Crystal record: Cd4CCl4 (I4/mmm)

The formula and the starting structure were drawn at random, so another structure may well be more stable.

How was it computed?
We optimised the atoms and lattice with plane-wave r2SCAN in VASP, keeping the symmetry. We then ran the hybrid HSE06@PBE (GPAW) on the result. For comparison we relaxed it with PBE (VASP).

Computing times, on virtual CPUs of a shared server
Method | k-points | One run
r2SCAN (VASP) | 6×6×6 | not given
r2SCAN (GPAW) | 6×6×6 | 6.4 min on 8 CPUs
PBE (VASP) | 6×6×6 | not given
LAK (VASP) | 6×6×6 | not given
HSE06@PBE (GPAW) | 4×4×4 | 8.6 min on 6 CPUs
One run is the wall time to compute the 9-atom cell from scratch, at fixed geometry with those k-points, plus any analysis of its bands, orbitals and charges, which differs between methods.

A machine-learned potential finds that this structure, once disturbed, distorts and gains at least 64 meV per atom. The formation energy's elemental references include diamond-cubic C.

Where are the atoms?
The crystal is tetragonal (I4/mmm). Its primitive cell in fractional coordinates:
a, b, c = 4.76, 4.76, 8.419 Å; α, β, γ = 106.42°, 106.42°, 90°
C 0.5 0.5 0
Cl 0.1059 0.1059 0.2118
Cl 0.75 0.25 0.5
Cl 0.25 0.75 0.5
Cl 0.8941 0.8941 0.7882
Cd 0.5 0 0
Cd 0 0.5 0
Cd 0.6539 0.6539 0.3079
Cd 0.3461 0.3461 0.6921

What is known of its stability?
At 0 K, the machine-learned potential SevenNet-l3i5 finds it unstable, with imaginary vibration in a supercell of 72 atoms (down to 55i cm⁻¹).

What does the calculation predict?
Property | r2SCAN | HSE06@PBE | PBE
Band gap (eV) | 0.90 | 1.37 | 0.41
Formation energy (eV/atom) | −0.484 | n/a | −0.285
Volume per atom (Å³) | 19.43 | n/a | 20.01
Harmonic-mean electron mass (m_e) | 0.157 | n/a | 0.116
Harmonic-mean hole mass (m_e) | 1.44 | n/a | 1.43

In r2SCAN the gap is indirect.